Relaxed structures: Sc3RhPt3

In Sc3RhPt3, one Rh atom in 4 (14-fold site) was replaced by Fe, Pd or Au. All runs used one cell of 28 atoms, in which the atoms and the lattice relaxed.

Sc3RhPt3 (R-3), relaxed in r2SCAN+rVV10:
{"group": "R-3", "cell": {"a": 12.183, "c": 5.533}, "sites": [["Pt", "18f", 0.0447, 0.7882, 0.7156], ["Rh", "3a", 0, 0, 0], ["Rh", "3b", 0, 0, 0.5], ["Sc", "18f", 0.0392, 0.8271, 0.2299]]}

Sc3RhPt3 (R-3), relaxed in HSE06:
{"group": "R-3", "cell": {"a": 12.236, "c": 5.563}, "sites": [["Pt", "18f", 0.0431, 0.7864, 0.719], ["Rh", "3a", 0, 0, 0], ["Rh", "3b", 0, 0, 0.5], ["Sc", "18f", 0.0378, 0.8278, 0.2334]]}

Sc3RhPt3 (R-3), relaxed in HSE12s:
{"group": "R-3", "cell": {"a": 12.236, "c": 5.56}, "sites": [["Pt", "18f", 0.0431, 0.7859, 0.7197], ["Rh", "3a", 0, 0, 0], ["Rh", "3b", 0, 0, 0.5], ["Sc", "18f", 0.0376, 0.8284, 0.2342]]}

Fe substituting for Rh (14-fold site) in Sc3RhPt3 (R-3), 1 in 4, spin-polarized, relaxed in r2SCAN:
{"group": "R-3", "cell": {"a": 12.167, "c": 11.202}, "sites": [["Fe", "3b", 0, 0, 0.5], ["Pt", "18f", 0.0394, 0.2351, 0.4107], ["Pt", "18f", 0.0503, 0.2629, 0.9024], ["Rh", "3a", 0, 0, 0], ["Rh", "6c", 0, 0, 0.2672], ["Sc", "18f", 0.0381, 0.2298, 0.656], ["Sc", "18f", 0.0427, 0.2097, 0.143]]}

Fe substituting for Rh (14-fold site) in Sc3RhPt3 (R-3), 1 in 4, spin-polarized, relaxed in PBEsol:
{"group": "R-3", "cell": {"a": 12.061, "c": 11.115}, "sites": [["Fe", "3b", 0, 0, 0.5], ["Pt", "18f", 0.0409, 0.2364, 0.4119], ["Pt", "18f", 0.0512, 0.2615, 0.9046], ["Rh", "3a", 0, 0, 0], ["Rh", "6c", 0, 0, 0.268], ["Sc", "18f", 0.0392, 0.2302, 0.6568], ["Sc", "18f", 0.0438, 0.2115, 0.1454]]}

Fe substituting for Rh (14-fold site) in Sc3RhPt3 (R-3), 1 in 4, spin-polarized, relaxed in r2SCAN+rVV10:
{"group": "R-3", "cell": {"a": 12.112, "c": 11.163}, "sites": [["Fe", "3b", 0, 0, 0.5], ["Pt", "18f", 0.04, 0.2354, 0.4115], ["Pt", "18f", 0.0506, 0.2622, 0.9034], ["Rh", "3a", 0, 0, 0], ["Rh", "6c", 0, 0, 0.267], ["Sc", "18f", 0.0385, 0.23, 0.6566], ["Sc", "18f", 0.0433, 0.2107, 0.144]]}

Fe substituting for Rh (14-fold site) in Sc3RhPt3 (R-3), 1 in 4, spin-polarized, relaxed in HSE06:
{"group": "R-3", "cell": {"a": 12.19, "c": 11.202}, "sites": [["Fe", "3b", 0, 0, 0.5], ["Pt", "18f", 0.0403, 0.2387, 0.4098], ["Pt", "18f", 0.0492, 0.2627, 0.9008], ["Rh", "3a", 0, 0, 0], ["Rh", "6c", 0, 0, 0.2652], ["Sc", "18f", 0.0387, 0.229, 0.6552], ["Sc", "18f", 0.042, 0.209, 0.1421]]}

Fe substituting for Rh (14-fold site) in Sc3RhPt3 (R-3), 1 in 4, spin-polarized, relaxed in HSE12s:
{"group": "R-3", "cell": {"a": 12.209, "c": 11.189}, "sites": [["Fe", "3b", 0, 0, 0.5], ["Pt", "18f", 0.0409, 0.2402, 0.4077], ["Pt", "18f", 0.049, 0.2635, 0.8995], ["Rh", "3a", 0, 0, 0], ["Rh", "6c", 0, 0, 0.2646], ["Sc", "18f", 0.0392, 0.2287, 0.654], ["Sc", "18f", 0.0415, 0.2079, 0.141]]}

Pd substituting for Rh (14-fold site) in Sc3RhPt3 (R-3), 1 in 4, relaxed in r2SCAN:
{"group": "R-3", "cell": {"a": 12.253, "c": 11.102}, "sites": [["Pd", "3b", 0, 0, 0.5], ["Pt", "18f", 0.0446, 0.2556, 0.3931], ["Pt", "18f", 0.0457, 0.2582, 0.8923], ["Rh", "3a", 0, 0, 0], ["Rh", "6c", 0, 0, 0.2516], ["Sc", "18f", 0.0397, 0.2109, 0.1356], ["Sc", "18f", 0.0397, 0.216, 0.6378]]}

Pd substituting for Rh (14-fold site) in Sc3RhPt3 (R-3), 1 in 4, relaxed in PBEsol:
{"group": "R-3", "cell": {"a": 12.139, "c": 11.039}, "sites": [["Pd", "3b", 0, 0, 0.5], ["Pt", "18f", 0.046, 0.2556, 0.3957], ["Pt", "18f", 0.0471, 0.2578, 0.895], ["Rh", "3a", 0, 0, 0], ["Rh", "6c", 0, 0, 0.2515], ["Sc", "18f", 0.041, 0.2128, 0.138], ["Sc", "18f", 0.041, 0.2174, 0.6402]]}

Pd substituting for Rh (14-fold site) in Sc3RhPt3 (R-3), 1 in 4, relaxed in r2SCAN+rVV10:
{"group": "R-3", "cell": {"a": 12.198, "c": 11.065}, "sites": [["Pd", "3b", 0, 0, 0.5], ["Pt", "18f", 0.0451, 0.2555, 0.394], ["Pt", "18f", 0.0462, 0.2579, 0.8932], ["Rh", "3a", 0, 0, 0], ["Rh", "6c", 0, 0, 0.2516], ["Sc", "18f", 0.0402, 0.2118, 0.1364], ["Sc", "18f", 0.0403, 0.2166, 0.6386]]}

Pd substituting for Rh (14-fold site) in Sc3RhPt3 (R-3), 1 in 4, relaxed in HSE06:
{"group": "R-3", "cell": {"a": 12.256, "c": 11.12}, "sites": [["Pd", "3b", 0, 0, 0.5], ["Pt", "18f", 0.0436, 0.2556, 0.3923], ["Pt", "18f", 0.0448, 0.2583, 0.8914], ["Rh", "3a", 0, 0, 0], ["Rh", "6c", 0, 0, 0.2518], ["Sc", "18f", 0.0391, 0.2152, 0.6372], ["Sc", "18f", 0.0391, 0.2099, 0.1347]]}

Pd substituting for Rh (14-fold site) in Sc3RhPt3 (R-3), 1 in 4, relaxed in HSE12s:
{"group": "R-3", "cell": {"a": 12.257, "c": 11.113}, "sites": [["Pd", "3b", 0, 0, 0.5], ["Pt", "18f", 0.0437, 0.2561, 0.3921], ["Pt", "18f", 0.0449, 0.2591, 0.8911], ["Rh", "3a", 0, 0, 0], ["Rh", "6c", 0, 0, 0.2519], ["Sc", "18f", 0.0389, 0.209, 0.1343], ["Sc", "18f", 0.039, 0.2146, 0.637]]}

Au substituting for Rh (14-fold site) in Sc3RhPt3 (R-3), 1 in 4, relaxed in r2SCAN:
{"group": "R-3", "cell": {"a": 12.279, "c": 11.114}, "sites": [["Au", "3b", 0, 0, 0.5], ["Pt", "18f", 0.0454, 0.256, 0.3938], ["Pt", "18f", 0.047, 0.2595, 0.8932], ["Rh", "3a", 0, 0, 0], ["Rh", "6c", 0, 0, 0.2529], ["Sc", "18f", 0.0402, 0.2103, 0.136], ["Sc", "18f", 0.0412, 0.2198, 0.6406]]}

Au substituting for Rh (14-fold site) in Sc3RhPt3 (R-3), 1 in 4, relaxed in PBEsol:
{"group": "R-3", "cell": {"a": 12.16, "c": 11.055}, "sites": [["Au", "3b", 0, 0, 0.5], ["Pt", "18f", 0.0465, 0.2556, 0.3964], ["Pt", "18f", 0.048, 0.2588, 0.8957], ["Rh", "3a", 0, 0, 0], ["Rh", "6c", 0, 0, 0.2525], ["Sc", "18f", 0.0414, 0.2124, 0.1385], ["Sc", "18f", 0.0422, 0.221, 0.643]]}

Au substituting for Rh (14-fold site) in Sc3RhPt3 (R-3), 1 in 4, relaxed in r2SCAN+rVV10:
{"group": "R-3", "cell": {"a": 12.22, "c": 11.079}, "sites": [["Au", "3b", 0, 0, 0.5], ["Pt", "18f", 0.0458, 0.2558, 0.3948], ["Pt", "18f", 0.0473, 0.259, 0.8941], ["Rh", "3a", 0, 0, 0], ["Rh", "6c", 0, 0, 0.2528], ["Sc", "18f", 0.0407, 0.2112, 0.137], ["Sc", "18f", 0.0416, 0.2203, 0.6414]]}

Au substituting for Rh (14-fold site) in Sc3RhPt3 (R-3), 1 in 4, relaxed in HSE06:
{"group": "R-3", "cell": {"a": 12.274, "c": 11.138}, "sites": [["Au", "3b", 0, 0, 0.5], ["Pt", "18f", 0.0441, 0.2548, 0.3938], ["Pt", "18f", 0.0461, 0.2597, 0.8926], ["Rh", "3a", 0, 0, 0], ["Rh", "6c", 0, 0, 0.2533], ["Sc", "18f", 0.0397, 0.2094, 0.1355], ["Sc", "18f", 0.0406, 0.2199, 0.6411]]}

Au substituting for Rh (14-fold site) in Sc3RhPt3 (R-3), 1 in 4, relaxed in HSE12s:
{"group": "R-3", "cell": {"a": 12.273, "c": 11.134}, "sites": [["Au", "3b", 0, 0, 0.5], ["Pt", "18f", 0.0443, 0.255, 0.3939], ["Pt", "18f", 0.0463, 0.2607, 0.8926], ["Rh", "3a", 0, 0, 0], ["Rh", "6c", 0, 0, 0.2536], ["Sc", "18f", 0.0395, 0.2084, 0.1352], ["Sc", "18f", 0.0406, 0.2197, 0.6412]]}
